Relaxed point defects in SSeCa2 (R-3m)

Each is one defect in a periodic cell, named by the atoms that it adds and removes. Nearby atoms may have rearranged, and its site needn't be the most stable one. Unless it was free, the lattice is the bulk crystal's, which may come from another functional.

One S vacancy (Ca24S11Se12, charge +2), loosely relaxed in r2SCAN+rVV10:
47
Lattice="-8.1854 2.3629 -6.6899 -2.0464 -8.2703 -6.6899 -10.2318 1.1815 6.6899" pbc="T T T"
Se -10.233 -3.574 -10.099
Ca -10.228 -5.907 -8.323
Ca -6.136 -5.907 -8.308
Ca -12.293 -2.38 -8.3
Ca -8.181 -2.361 -8.31
S -16.412 -4.738 -6.67
S -12.27 -4.728 -6.694
S -8.195 -4.732 -6.706
S -10.192 -1.148 -6.721
Ca -8.203 -7.079 -5.093
Ca -10.231 -3.57 -5.092
Ca -6.171 -3.567 -5.11
Ca -14.295 -3.536 -5.092
Ca -12.245 0.017 -5.135
Ca -4.262 -6.986 -4.965
Ca -8.178 -0.198 -4.968
Ca -18.243 -3.446 -4.943
Se -4.155 -2.403 -3.398
Se -12.254 -2.295 -3.394
Se -14.251 1.166 -3.392
Se -10.187 1.204 -3.423
Se -6.163 1.192 -3.409
Se -14.291 -5.915 -3.291
Se -10.265 -5.929 -3.278
Se -6.203 -5.889 -3.307
Se -8.199 -2.429 -3.308
Se -16.295 -2.322 -3.304
Ca -2.21 -1.279 -1.76
Ca -12.273 -4.526 -1.734
Ca -16.195 2.263 -1.733
Ca -8.206 -4.741 -1.566
Ca -14.28 -1.159 -1.59
Ca -10.222 -1.155 -1.607
Ca -6.157 -1.189 -1.611
Ca -12.247 2.357 -1.609
S -14.298 -3.58 -0.005
S -10.259 -3.578 0.019
S -6.134 -3.543 -0.005
S -16.385 0.036 -0.006
S -12.259 0.01 0.006
S -8.181 0.004 -0.005
S -4.04 0.013 -0.032
Ca -12.269 -2.363 1.607
Ca -8.162 -2.344 1.6
Ca -14.319 1.184 1.61
Ca -10.224 1.184 1.622
Se -10.22 -1.15 3.398

One S vacancy (Ca24S11Se12, charge +1, atomic moments summing to 0.2 μB), loosely relaxed in r2SCAN+rVV10:
47
Lattice="-8.1854 2.3629 -6.6899 -2.0464 -8.2703 -6.6899 -10.2318 1.1815 6.6899" pbc="T T T"
Se -10.229 -3.559 -10.069
Ca -10.23 -5.908 -8.316
Ca -6.136 -5.907 -8.31
Ca -12.283 -2.373 -8.304
Ca -8.182 -2.363 -8.31
S -16.384 -4.731 -6.684
S -12.272 -4.727 -6.695
S -8.187 -4.728 -6.7
S -10.212 -1.167 -6.706
Ca -8.193 -7.083 -5.087
Ca -10.229 -3.558 -5.087
Ca -6.146 -3.551 -5.095
Ca -14.305 -3.54 -5.087
Ca -12.266 0.005 -5.102
Ca -4.157 -7.045 -5.041
Ca -18.341 -3.502 -5.029
Ca -8.177 -0.082 -5.041
Se -4.109 -2.375 -3.362
Se -12.264 -2.342 -3.361
Se -14.298 1.18 -3.361
Se -10.21 1.191 -3.388
Se -6.148 1.188 -3.38
Se -14.304 -5.912 -3.321
Se -10.242 -5.915 -3.313
Se -6.154 -5.904 -3.34
Se -8.189 -2.382 -3.34
Se -16.343 -2.349 -3.339
Ca -12.275 -4.642 -1.661
Ca -2.112 -1.222 -1.672
Ca -16.295 2.321 -1.66
Ca -8.186 -4.729 -1.599
Ca -14.306 -1.173 -1.606
Ca -10.224 -1.166 -1.614
Ca -6.148 -1.184 -1.615
Ca -12.259 2.359 -1.614
S -14.31 -3.559 -0.005
S -10.241 -3.557 0.005
S -6.134 -3.543 -0.005
S -16.374 0.016 -0.006
S -12.266 0.005 -0.001
S -8.18 0.003 -0.006
S -4.068 0.007 -0.017
Ca -12.27 -2.361 1.609
Ca -8.17 -2.351 1.603
Ca -14.317 1.184 1.609
Ca -10.222 1.184 1.615
Se -10.224 -1.165 3.368

One Se vacancy (Ca24S12Se11, charge +2), relaxed in r2SCAN+rVV10:
47
Lattice="-8.1854 2.3629 -6.6899 -2.0464 -8.2703 -6.6899 -10.2318 1.1815 6.6899" pbc="T T T"
Se -10.234 -3.543 -10.04
Ca -10.228 -5.91 -8.31
Ca -6.139 -5.904 -8.33
Ca -12.272 -2.358 -8.33
Ca -8.181 -2.373 -8.329
S -8.216 -4.75 -6.65
S -16.396 -4.718 -6.734
S -12.249 -4.741 -6.656
S -4.133 -4.719 -6.663
S -14.279 -1.16 -6.662
S -6.148 -1.227 -6.663
S -10.22 -1.143 -6.727
Ca -8.051 -7.172 -5.212
Ca -10.231 -3.393 -5.214
Ca -4.087 -7.099 -5.062
Ca -14.31 -3.552 -5.074
Ca -6.156 -3.56 -5.055
Ca -18.418 -3.55 -5.08
Ca -12.259 0.007 -5.065
Ca -8.188 0.001 -5.06
Se -14.235 -5.903 -3.367
Se -16.369 -2.366 -3.361
Se -12.241 -2.428 -3.35
Se -4.091 -2.366 -3.35
Se -6.133 1.171 -3.351
Se -6.223 -5.92 -3.334
Se -8.234 -2.438 -3.334
Se -14.357 1.238 -3.35
Se -10.231 1.178 -3.339
Ca -14.34 -1.196 -1.635
Ca -10.233 -1.198 -1.626
Ca -6.129 -1.186 -1.638
Ca -2.026 -1.173 -1.645
Ca -12.29 2.362 -1.625
Ca -12.41 -4.651 -1.486
Ca -8.051 -4.654 -1.472
Ca -16.367 2.205 -1.487
S -12.242 -7.075 -0.049
S -10.233 -3.578 -0.044
S -12.32 -0.031 -0.039
S -8.18 0.026 0.034
S -4.05 -0.014 -0.037
Ca -10.362 1.101 1.461
Ca -12.285 -2.367 1.629
Ca -8.179 -2.353 1.615
Ca -14.325 1.169 1.628
Se -10.179 -1.115 3.324

One Se vacancy (Ca24S12Se11, charge +1, atomic moments summing to 0.2 μB), loosely relaxed in r2SCAN+rVV10:
47
Lattice="-8.1854 2.3629 -6.6899 -2.0464 -8.2703 -6.6899 -10.2318 1.1815 6.6899" pbc="T T T"
Se -10.233 -3.543 -10.04
Ca -10.228 -5.91 -8.312
Ca -6.137 -5.909 -8.316
Ca -12.276 -2.364 -8.317
Ca -8.182 -2.368 -8.316
S -16.384 -4.723 -6.716
S -12.262 -4.736 -6.674
S -8.198 -4.737 -6.673
S -4.091 -4.733 -6.693
S -14.319 -1.183 -6.691
S -10.227 -1.186 -6.697
S -6.14 -1.185 -6.693
Ca -8.146 -7.116 -5.124
Ca -4.091 -7.096 -5.074
Ca -18.417 -3.55 -5.078
Ca -14.32 -3.55 -5.079
Ca -10.231 -3.505 -5.124
Ca -6.137 -3.549 -5.079
Ca -12.274 -0.003 -5.076
Ca -8.185 -0.003 -5.074
Se -14.279 -5.91 -3.357
Se -16.367 -2.366 -3.352
Se -12.259 -2.396 -3.35
Se -4.091 -2.367 -3.35
Se -14.34 1.207 -3.35
Se -6.134 1.172 -3.35
Se -6.18 -5.913 -3.344
Se -8.207 -2.404 -3.345
Se -10.231 1.176 -3.349
Ca -12.314 -4.707 -1.577
Ca -8.144 -4.708 -1.568
Ca -14.325 -1.187 -1.624
Ca -10.23 -1.189 -1.621
Ca -6.135 -1.186 -1.627
Ca -2.044 -1.185 -1.621
Ca -16.368 2.315 -1.576
Ca -12.279 2.361 -1.621
S -12.261 -7.085 -0.027
S -10.231 -3.565 -0.026
S -12.28 -0.006 -0.009
S -8.182 0.012 0.016
S -4.09 -0.001 -0.007
Ca -12.278 -2.366 1.617
Ca -8.183 -2.364 1.611
Ca -14.323 1.175 1.617
Ca -10.269 1.155 1.557
Se -10.207 -1.148 3.334

S in place of one Ca atom (Ca23S13Se12, charge +2), relaxed in r2SCAN+rVV10:
48
Lattice="-8.1854 2.3629 -6.6899 -2.0464 -8.2703 -6.6899 -10.2318 1.1815 6.6899" pbc="T T T"
S -10.234 -5.904 -13.344
Se -10.221 -3.849 -9.827
S -10.219 -5.893 -8.744
Ca -6.112 -5.855 -8.232
Ca -12.343 -2.378 -8.249
Ca -8.123 -2.363 -8.233
S -16.393 -4.745 -6.667
S -12.3 -4.715 -6.709
S -8.168 -4.713 -6.72
S -10.25 -1.162 -6.689
Ca -4.145 -7.061 -5.162
Ca -18.368 -3.517 -5.157
Ca -12.377 -0.058 -5.171
Ca -8.185 -0.054 -5.164
Ca -8.215 -7.069 -5.132
Ca -10.231 -3.577 -5.132
Ca -14.324 -3.549 -5.059
Ca -6.14 -3.543 -5.069
Se -10.245 -5.915 -3.358
Se -6.125 -5.913 -3.367
Se -12.228 -2.316 -3.36
Se -8.187 -2.344 -3.366
Se -14.259 1.204 -3.36
Se -14.386 -5.906 -3.346
Se -16.391 -2.377 -3.337
Se -4.091 -2.363 -3.346
Se -9.946 1.346 -3.144
Se -6.4 1.344 -3.139
Ca -14.307 -1.17 -1.666
Ca -12.28 -4.727 -1.641
Ca -8.205 -4.737 -1.65
Ca -10.183 -1.226 -1.571
Ca -6.184 -1.226 -1.562
Ca -2.045 -1.178 -1.623
Ca -16.376 2.364 -1.639
Ca -12.291 2.434 -1.576
S -12.255 0.021 -0.054
S -10.26 -3.555 0.023
S -6.187 -3.569 -0.006
S -14.278 -3.524 0.025
S -16.33 0.031 0.025
S -8.187 -0.028 -0.016
S -4.087 -0.026 0.002
Ca -12.271 -2.243 1.523
Ca -14.224 1.132 1.53
Ca -8.194 -2.36 1.634
Ca -10.197 1.202 1.562
Se -10.266 -1.234 3.346

S in place of one Ca atom (Ca23S13Se12, charge -2), loosely relaxed in r2SCAN+rVV10:
48
Lattice="-8.1854 2.3629 -6.6899 -2.0464 -8.2703 -6.6899 -10.2318 1.1815 6.6899" pbc="T T T"
Se -10.188 -3.481 -10.203
Ca -6.158 -5.934 -8.328
Ca -12.154 -2.561 -8.309
Ca -8.245 -2.436 -8.311
S -10.816 -4.979 -7.076
S -12.883 -4.785 -6.724
S -16.373 -4.75 -6.731
S -14.28 -1.223 -6.722
S -10.198 -1.169 -6.698
S -7.937 -4.654 -6.637
Ca -8.242 -7.05 -5.223
Ca -4.044 -7.114 -5.07
Ca -18.437 -3.589 -5.078
Ca -6.03 -3.539 -5.076
Ca -12.261 -0.016 -5.129
Ca -14.436 -3.479 -4.99
Ca -10.071 -3.494 -5.021
Ca -8.149 0.038 -5.042
Se -14.279 -5.926 -3.367
Se -6.131 -5.939 -3.405
Se -12.256 -2.387 -3.382
Se -14.388 1.13 -3.437
Se -10.261 1.149 -3.416
Se -6.074 1.155 -3.397
Se -10.199 -5.913 -3.348
Se -16.413 -2.357 -3.329
Se -8.091 -2.358 -3.337
Se -4.039 -2.4 -3.327
Ca -12.381 2.241 -1.823
Ca -10.16 -1.138 -1.651
Ca -16.372 2.337 -1.651
Ca -8.127 -4.756 -1.632
Ca -12.255 -4.743 -1.644
Ca -14.323 -1.202 -1.634
Ca -2.021 -1.196 -1.643
Ca -6.117 -1.145 -1.626
S -14.277 -3.557 -0.059
S -10.205 -3.582 -0.072
S -12.269 -0.028 -0.067
S -8.159 -0.189 0.023
S -16.348 0.002 -0.033
S -4.07 -0.007 -0.028
Ca -10.114 1.226 1.451
Ca -12.238 -2.355 1.555
Ca -8.206 -2.418 1.558
Ca -14.291 1.169 1.6
Se -10.217 -1.169 3.308
S -10.214 1.16 6.645

S in place of one Ca atom (Ca23S13Se12, charge -4), relaxed in r2SCAN+rVV10:
48
Lattice="-8.1854 2.3629 -6.6899 -2.0464 -8.2703 -6.6899 -10.2318 1.1815 6.6899" pbc="T T T"
Se -10.242 -3.482 -10.1
Ca -6.163 -5.921 -8.304
Ca -12.291 -2.434 -8.331
Ca -8.21 -2.373 -8.303
S -10.185 -5.879 -6.994
S -16.46 -4.702 -6.71
S -12.802 -4.481 -6.669
S -7.633 -4.405 -6.658
S -10.238 -1.182 -6.729
Ca -8.378 -6.957 -5.397
Ca -10.21 -3.775 -5.395
Ca -12.299 -0.009 -5.112
Ca -4.086 -7.094 -5.038
Ca -18.492 -3.588 -5.037
Ca -14.463 -3.481 -5.012
Ca -5.958 -3.439 -5.006
Ca -8.185 0.011 -5.042
Se -14.286 -5.915 -3.365
Se -6.184 -5.895 -3.425
Se -12.282 -2.384 -3.387
Se -8.198 -2.403 -3.424
Se -10.29 1.147 -3.429
Se -6.093 1.143 -3.409
Se -14.346 1.192 -3.383
Se -10.227 -5.903 -3.293
Se -16.427 -2.393 -3.296
Se -4.009 -2.313 -3.316
Ca -12.269 -4.73 -1.651
Ca -10.209 -1.196 -1.685
Ca -16.373 2.377 -1.65
Ca -12.276 2.394 -1.686
Ca -8.183 -4.722 -1.635
Ca -14.314 -1.174 -1.632
Ca -6.206 -1.155 -1.639
Ca -2.02 -1.164 -1.627
S -12.274 0.007 -0.058
S -10.258 -3.634 -0.018
S -14.221 -3.537 -0.024
S -6.137 -3.543 -0.031
S -8.237 -0.577 0.016
S -4.096 -0.001 -0.039
S -0.031 -0.014 -0.011
S -16.311 0.088 -0.026
Ca -10.006 1.309 1.244
Ca -12.218 -2.349 1.588
Ca -14.285 1.231 1.59
Ca -8.2 -2.511 1.677
Se -10.221 -1.142 3.325

S in place of one Ca atom (Ca23S13Se12, charge -1, atomic moments summing to 0.6 μB), loosely relaxed in r2SCAN+rVV10:
48
Lattice="-8.1854 2.3629 -6.6899 -2.0464 -8.2703 -6.6899 -10.2318 1.1815 6.6899" pbc="T T T"
Se -10.201 -3.53 -10.124
Ca -6.157 -5.944 -8.335
Ca -12.216 -2.391 -8.321
Ca -8.201 -2.416 -8.274
S -10.716 -4.817 -7.52
S -12.61 -4.846 -6.663
S -16.344 -4.741 -6.738
S -14.3 -1.216 -6.725
S -10.207 -1.153 -6.698
S -7.949 -4.681 -6.625
Ca -8.21 -7.088 -5.183
Ca -4.079 -7.136 -5.075
Ca -18.411 -3.61 -5.084
Ca -10.127 -3.523 -5.115
Ca -6.047 -3.537 -5.06
Ca -12.263 -0.008 -5.108
Ca -14.402 -3.483 -5.028
Ca -8.16 0.039 -5.036
Se -14.282 -5.92 -3.394
Se -10.221 -5.917 -3.41
Se -6.113 -5.938 -3.356
Se -12.254 -2.392 -3.388
Se -8.145 -2.375 -3.359
Se -14.37 1.138 -3.402
Se -10.261 1.153 -3.399
Se -6.091 1.162 -3.389
Se -16.395 -2.371 -3.34
Se -4.05 -2.372 -3.337
Ca -12.34 2.252 -1.761
Ca -12.256 -4.742 -1.65
Ca -8.16 -4.749 -1.648
Ca -14.321 -1.214 -1.632
Ca -2.028 -1.181 -1.628
Ca -10.176 -1.141 -1.647
Ca -6.159 -1.126 -1.63
Ca -16.367 2.342 -1.64
S -14.28 -3.574 -0.031
S -10.224 -3.592 -0.039
S -8.187 -0.127 0.044
S -16.349 -0.003 -0.028
S -12.281 -0.041 -0.038
S -4.079 -0.013 -0.032
Ca -12.26 -2.367 1.565
Ca -8.199 -2.408 1.567
Ca -10.189 1.061 1.576
Ca -14.316 1.179 1.597
Se -10.23 -1.229 3.352
S -10.214 1.17 6.652

S in place of one Ca atom (Ca23S13Se12, charge -3, atomic moments summing to 0.6 μB), relaxed in r2SCAN+rVV10:
48
Lattice="-8.1854 2.3629 -6.6899 -2.0464 -8.2703 -6.6899 -10.2318 1.1815 6.6899" pbc="T T T"
Se -10.245 -3.482 -10.106
Ca -6.174 -5.939 -8.33
Ca -12.281 -2.44 -8.332
Ca -8.227 -2.362 -8.334
S -9.883 -5.734 -7.065
S -16.445 -4.708 -6.721
S -12.689 -4.574 -6.667
S -7.723 -4.445 -6.654
S -10.242 -1.192 -6.722
Ca -8.318 -7.018 -5.289
Ca -10.234 -3.706 -5.304
Ca -14.437 -3.507 -5.05
Ca -12.299 -0.011 -5.11
Ca -4.081 -7.1 -5.042
Ca -18.494 -3.587 -5.047
Ca -5.99 -3.455 -5.006
Ca -8.189 0.017 -5.046
Se -14.289 -5.921 -3.374
Se -6.18 -5.906 -3.41
Se -12.287 -2.391 -3.394
Se -8.209 -2.396 -3.41
Se -10.288 1.148 -3.412
Se -6.094 1.141 -3.421
Se -14.355 1.188 -3.389
Se -10.236 -5.908 -3.307
Se -16.42 -2.39 -3.322
Se -4.037 -2.327 -3.314
Ca -10.232 -1.195 -1.68
Ca -12.285 2.374 -1.68
Ca -12.286 -4.73 -1.642
Ca -8.19 -4.725 -1.637
Ca -14.321 -1.18 -1.639
Ca -2.034 -1.171 -1.629
Ca -6.213 -1.138 -1.641
Ca -16.381 2.364 -1.641
S -10.258 -3.618 -0.029
S -14.27 -3.539 -0.03
S -6.147 -3.546 -0.04
S -8.269 -0.436 0.025
S -16.337 0.049 -0.034
S -12.273 0.007 -0.05
S -4.107 0 -0.032
S -0.033 -0.015 -0.022
Ca -10.024 1.302 1.324
Ca -8.212 -2.479 1.641
Ca -12.241 -2.35 1.582
Ca -14.297 1.212 1.582
Se -10.228 -1.136 3.313

Se in place of one Ca atom (Ca23S12Se13, charge +2), loosely relaxed in r2SCAN+rVV10:
48
Lattice="-8.1854 2.3629 -6.6899 -2.0464 -8.2703 -6.6899 -10.2318 1.1815 6.6899" pbc="T T T"
S -10.226 -5.902 -13.371
Se -10.224 -3.753 -9.877
Se -10.232 -5.902 -8.422
Ca -6.114 -5.895 -8.277
Ca -12.303 -2.352 -8.291
Ca -8.161 -2.345 -8.275
S -12.153 -4.801 -6.81
S -8.304 -4.792 -6.801
S -16.371 -4.735 -6.673
S -4.081 -4.715 -6.672
S -10.243 -1.166 -6.684
S -6.124 -1.174 -6.672
Ca -8.191 -7.081 -5.088
Ca -4.111 -7.076 -5.123
Ca -10.227 -3.55 -5.085
Ca -18.399 -3.534 -5.117
Ca -14.345 -3.533 -5.063
Ca -6.121 -3.532 -5.062
Ca -12.326 -0.026 -5.132
Ca -8.183 -0.02 -5.122
Se -14.352 -5.898 -3.367
Se -10.239 -5.911 -3.355
Se -6.132 -5.901 -3.365
Se -8.178 -2.358 -3.363
Se -4.085 -2.357 -3.354
Se -12.264 -2.343 -3.374
Se -14.301 1.187 -3.374
Se -16.381 -2.369 -3.341
Se -10.04 1.293 -3.189
Se -6.314 1.291 -3.193
Ca -12.277 -4.727 -1.629
Ca -8.197 -4.731 -1.635
Ca -14.317 -1.175 -1.637
Ca -10.228 -1.213 -1.61
Ca -6.145 -1.203 -1.601
Ca -2.035 -1.174 -1.619
Ca -16.374 2.366 -1.63
Ca -12.304 2.386 -1.612
S -8.191 0.137 -0.112
S -6.156 -3.553 -0.003
S -10.242 -3.537 0.02
S -12.27 0.009 -0.023
S -4.085 -0.016 0.006
Ca -8.188 -2.383 1.627
Ca -12.276 -2.303 1.562
Ca -14.277 1.159 1.566
Ca -10.222 1.187 1.602
Se -10.241 -1.21 3.322

Se in place of one Ca atom (Ca23S12Se13, charge -4), relaxed in r2SCAN+rVV10:
48
Lattice="-8.1854 2.3629 -6.6899 -2.0464 -8.2703 -6.6899 -10.2318 1.1815 6.6899" pbc="T T T"
Se -10.248 -3.464 -10.153
Ca -6.225 -5.932 -8.285
Ca -12.269 -2.464 -8.317
Ca -8.245 -2.416 -8.287
Se -10.177 -5.879 -7.277
S -16.45 -4.696 -6.721
S -10.244 -1.194 -6.725
S -12.801 -4.48 -6.593
S -7.627 -4.398 -6.562
Ca -8.372 -6.96 -5.387
Ca -10.213 -3.771 -5.391
Ca -4.089 -7.089 -5.061
Ca -18.494 -3.586 -5.059
Ca -12.311 -0.02 -5.12
Ca -8.184 0.005 -5.062
Ca -14.482 -3.471 -4.978
Ca -5.927 -3.419 -4.958
Se -10.303 1.141 -3.477
Se -6.079 1.131 -3.468
Se -6.167 -5.901 -3.408
Se -12.277 -2.373 -3.373
Se -8.197 -2.387 -3.407
Se -14.335 1.192 -3.377
Se -14.303 -5.91 -3.346
Se -10.23 -5.904 -3.328
Se -16.45 -2.41 -3.264
Se -3.994 -2.305 -3.285
Ca -12.274 -4.721 -1.655
Ca -10.188 -1.162 -1.676
Ca -16.366 2.369 -1.655
Ca -12.239 2.394 -1.677
Ca -8.177 -4.719 -1.643
Ca -14.315 -1.174 -1.627
Ca -2.015 -1.16 -1.618
Ca -6.226 -1.119 -1.627
S -12.258 0.014 -0.06
S -10.248 -3.628 -0.033
S -14.233 -3.526 -0.029
S -6.146 -3.546 -0.03
S -4.113 -0.004 -0.034
S -0.022 -0.01 -0.028
S -16.31 0.075 -0.031
S -8.238 -0.58 0.1
Ca -10.009 1.307 1.248
Ca -12.215 -2.336 1.575
Ca -14.271 1.224 1.576
Ca -8.202 -2.539 1.713
Se -10.225 -1.157 3.343

Se in place of one Ca atom (Ca23S12Se13, charge +1, atomic moments summing to 0.7 μB), loosely relaxed in r2SCAN+rVV10:
48
Lattice="-8.1854 2.3629 -6.6899 -2.0464 -8.2703 -6.6899 -10.2318 1.1815 6.6899" pbc="T T T"
S -10.227 -5.907 -13.373
Se -10.227 -3.774 -9.869
Se -10.256 -5.888 -8.476
Ca -6.139 -5.913 -8.317
Ca -12.326 -2.377 -8.251
Ca -8.169 -2.349 -8.263
S -8.263 -4.771 -6.78
S -16.386 -4.728 -6.703
S -4.08 -4.725 -6.678
S -10.242 -1.155 -6.672
S -12.419 -4.64 -6.599
Ca -8.2 -7.075 -5.106
Ca -4.113 -7.081 -5.128
Ca -18.378 -3.578 -5.104
Ca -10.266 -3.56 -5.111
Ca -6.135 -3.547 -5.081
Ca -12.334 -0.021 -5.133
Ca -8.137 -0.021 -5.107
Ca -14.381 -3.514 -5.033
Se -10.236 -5.908 -3.353
Se -6.133 -5.907 -3.369
Se -8.189 -2.372 -3.373
Se -4.071 -2.412 -3.352
Se -6.053 1.133 -3.415
Se -14.285 1.196 -3.363
Se -14.326 -5.905 -3.341
Se -16.403 -2.341 -3.328
Se -12.258 -2.315 -3.345
Se -10.021 1.302 -3.178
Ca -12.28 -4.725 -1.629
Ca -8.194 -4.727 -1.629
Ca -14.32 -1.172 -1.634
Ca -10.203 -1.21 -1.6
Ca -6.145 -1.176 -1.642
Ca -2.041 -1.179 -1.623
Ca -16.368 2.362 -1.635
Ca -12.287 2.415 -1.572
S -8.188 0.091 -0.082
S -10.247 -3.551 0.026
S -6.17 -3.514 -0.004
S -16.351 -0.01 -0.009
S -12.252 -0.002 -0.032
S -4.086 -0.018 0.008
Ca -8.189 -2.351 1.613
Ca -12.274 -2.306 1.561
Ca -14.26 1.151 1.573
Ca -10.229 1.231 1.581
Se -10.245 -1.203 3.322

Se in place of one Ca atom (Ca23S12Se13, charge -3, atomic moments summing to 0.6 μB), relaxed in r2SCAN+rVV10:
48
Lattice="-8.1854 2.3629 -6.6899 -2.0464 -8.2703 -6.6899 -10.2318 1.1815 6.6899" pbc="T T T"
Se -10.25 -3.463 -10.14
Ca -6.205 -5.938 -8.318
Ca -12.274 -2.454 -8.324
Ca -8.24 -2.388 -8.322
Se -9.876 -5.733 -7.267
S -16.445 -4.706 -6.729
S -10.243 -1.201 -6.718
S -12.701 -4.583 -6.635
S -7.681 -4.42 -6.595
Ca -8.314 -7.013 -5.279
Ca -10.228 -3.702 -5.293
Ca -18.493 -3.586 -5.058
Ca -12.299 -0.011 -5.112
Ca -8.188 0.013 -5.052
Ca -4.081 -7.097 -5.049
Ca -14.451 -3.504 -5.037
Ca -5.956 -3.435 -4.972
Se -6.08 1.127 -3.459
Se -14.3 -5.92 -3.363
Se -6.173 -5.906 -3.402
Se -12.287 -2.388 -3.392
Se -8.205 -2.391 -3.403
Se -10.289 1.149 -3.417
Se -14.35 1.187 -3.389
Se -10.236 -5.907 -3.326
Se -16.433 -2.398 -3.31
Se -4.021 -2.317 -3.293
Ca -10.227 -1.192 -1.68
Ca -12.281 2.376 -1.678
Ca -12.289 -4.729 -1.644
Ca -8.186 -4.723 -1.638
Ca -14.33 -1.184 -1.637
Ca -2.03 -1.168 -1.617
Ca -6.223 -1.122 -1.632
Ca -16.379 2.361 -1.644
S -12.271 0.006 -0.056
S -10.256 -3.618 -0.038
S -14.267 -3.536 -0.032
S -6.147 -3.546 -0.035
S -4.116 0.004 -0.026
S -0.027 -0.014 -0.026
S -16.334 0.051 -0.036
S -8.284 -0.445 0.057
Ca -10.061 1.281 1.354
Ca -12.24 -2.342 1.573
Ca -14.287 1.209 1.571
Ca -8.216 -2.494 1.655
Se -10.233 -1.146 3.326

Ca in place of one S atom (Ca25S11Se12, charge +2), loosely relaxed in r2SCAN+rVV10:
48
Lattice="-8.1854 2.3629 -6.6899 -2.0464 -8.2703 -6.6899 -10.2318 1.1815 6.6899" pbc="T T T"
Se -10.229 -3.531 -10.036
Ca -10.22 -5.901 -8.322
Ca -6.167 -5.9 -8.28
Ca -12.328 -2.45 -8.302
Ca -8.191 -2.394 -8.279
S -8.23 -4.754 -6.676
S -12.268 -4.744 -6.651
S -4.109 -4.699 -6.671
S -14.313 -1.178 -6.689
S -10.239 -1.236 -6.699
S -6.121 -1.21 -6.672
S -16.285 -4.739 -6.623
Ca -8.209 -7.09 -5.069
Ca -4.1 -7.066 -5.063
Ca -10.242 -3.568 -5.071
Ca -6.235 -3.601 -5.108
Ca -14.296 -3.516 -5.058
Ca -12.218 0.033 -5.139
Ca -8.168 -0.02 -5.064
Ca -18.402 -3.538 -5.046
Se -4.262 -2.464 -3.434
Se -12.254 -2.221 -3.422
Se -14.188 1.127 -3.421
Se -10.19 1.203 -3.375
Se -6.183 -5.942 -3.343
Se -16.36 -2.357 -3.333
Se -8.237 -2.385 -3.343
Se -6.126 1.174 -3.345
Se -14.258 -5.943 -3.196
Se -10.303 -5.948 -3.174
Ca -2.548 -1.471 -1.65
Ca -8.167 -4.715 -1.557
Ca -12.24 -4.177 -1.59
Ca -14.328 -1.188 -1.593
Ca -6.238 -1.185 -1.611
Ca -10.198 -1.099 -1.606
Ca -15.875 2.122 -1.59
Ca -12.188 2.351 -1.607
S -12.282 -0.003 0.03
S -8.195 0.016 0.037
S -4.144 0.019 -0.009
S -10.199 -3.466 0.066
Ca -8.144 -2.355 1.63
Ca -10.234 1.179 1.566
Ca -12.286 -2.354 1.658
Ca -14.319 1.167 1.66
Se -10.228 -1.11 3.491
Ca -10.257 1.165 5.166

Ca in place of one S atom (Ca25S11Se12, charge +4), loosely relaxed in r2SCAN+rVV10:
48
Lattice="-8.1854 2.3629 -6.6899 -2.0464 -8.2703 -6.6899 -10.2318 1.1815 6.6899" pbc="T T T"
Se -10.234 -3.557 -10.078
Ca -10.223 -5.905 -8.323
Ca -6.165 -5.896 -8.28
Ca -12.337 -2.44 -8.297
Ca -8.187 -2.393 -8.281
S -8.242 -4.76 -6.688
S -4.074 -4.769 -6.68
S -12.276 -4.736 -6.655
S -10.175 -1.161 -6.721
S -6.168 -1.148 -6.677
S -16.369 -4.745 -6.602
Ca -12.185 0.053 -5.192
Ca -8.206 -7.1 -5.095
Ca -10.251 -3.561 -5.094
Ca -6.268 -3.622 -5.13
Ca -14.286 -3.496 -5.076
Ca -4.283 -6.959 -4.913
Ca -18.223 -3.433 -4.878
Ca -8.167 -0.232 -4.912
Se -4.315 -2.493 -3.488
Se -12.242 -2.164 -3.465
Se -14.133 1.112 -3.467
Se -10.154 1.225 -3.435
Se -6.148 1.184 -3.39
Se -6.269 -5.913 -3.282
Se -8.254 -2.476 -3.283
Se -16.279 -2.312 -3.265
Se -14.239 -5.953 -3.167
Se -10.341 -5.973 -3.101
Ca -2.597 -1.503 -1.765
Ca -12.237 -4.117 -1.689
Ca -15.822 2.089 -1.69
Ca -14.288 -1.159 -1.567
Ca -6.234 -1.196 -1.608
Ca -10.198 -1.091 -1.603
Ca -12.185 2.343 -1.604
Ca -8.194 -4.732 -1.489
S -6.118 -3.533 -0.002
S -12.271 0.001 0.036
S -8.19 0.006 0.035
S -4.043 0.036 -0.033
S -10.245 -3.533 0.088
Ca -10.228 1.18 1.541
Ca -12.302 -2.367 1.641
Ca -8.122 -2.355 1.616
Ca -14.339 1.158 1.638
Se -10.227 -1.086 3.527
Ca -10.28 1.155 5.115

Ca in place of one S atom (Ca25S11Se12, charge -2), relaxed in r2SCAN+rVV10:
48
Lattice="-8.1854 2.3629 -6.6899 -2.0464 -8.2703 -6.6899 -10.2318 1.1815 6.6899" pbc="T T T"
Se -10.241 -3.555 -10.066
Ca -10.226 -5.907 -8.337
Ca -6.13 -5.929 -8.304
Ca -12.295 -2.395 -8.294
Ca -8.197 -2.35 -8.306
S -12.266 -4.753 -6.69
S -16.345 -4.74 -6.678
S -8.199 -4.736 -6.706
S -4.097 -4.719 -6.688
S -10.242 -1.219 -6.706
S -6.127 -1.206 -6.69
Ca -12.24 0.025 -5.166
Ca -8.225 -7.082 -5.101
Ca -10.24 -3.58 -5.103
Ca -6.176 -3.567 -5.106
Ca -14.294 -3.546 -5.092
Ca -4.34 -6.953 -4.957
Ca -8.181 -0.262 -4.977
Ca -18.197 -3.43 -4.933
Se -4.178 -2.417 -3.4
Se -12.247 -2.255 -3.422
Se -14.225 1.158 -3.413
Se -10.199 1.199 -3.415
Se -6.145 1.172 -3.366
Se -14.32 -5.903 -3.327
Se -10.275 -5.931 -3.268
Se -6.247 -5.887 -3.277
Se -8.219 -2.459 -3.283
Se -16.274 -2.312 -3.281
Ca -12.295 -4.438 -1.751
Ca -2.236 -1.3 -1.736
Ca -16.146 2.206 -1.727
Ca -14.283 -1.162 -1.582
Ca -10.224 -1.15 -1.592
Ca -6.171 -1.184 -1.606
Ca -12.247 2.351 -1.589
Ca -8.23 -4.75 -1.531
Ca -12.258 -7.025 -0.006
S -10.237 -3.527 0.011
S -6.141 -3.547 -0.004
S -12.265 0.005 0.015
S -8.2 0.017 -0.002
S -4.128 0.009 -0.015
Ca -12.271 -2.379 1.615
Ca -8.17 -2.34 1.599
Ca -14.334 1.192 1.617
Ca -10.24 1.173 1.645
Se -10.223 -1.189 3.357
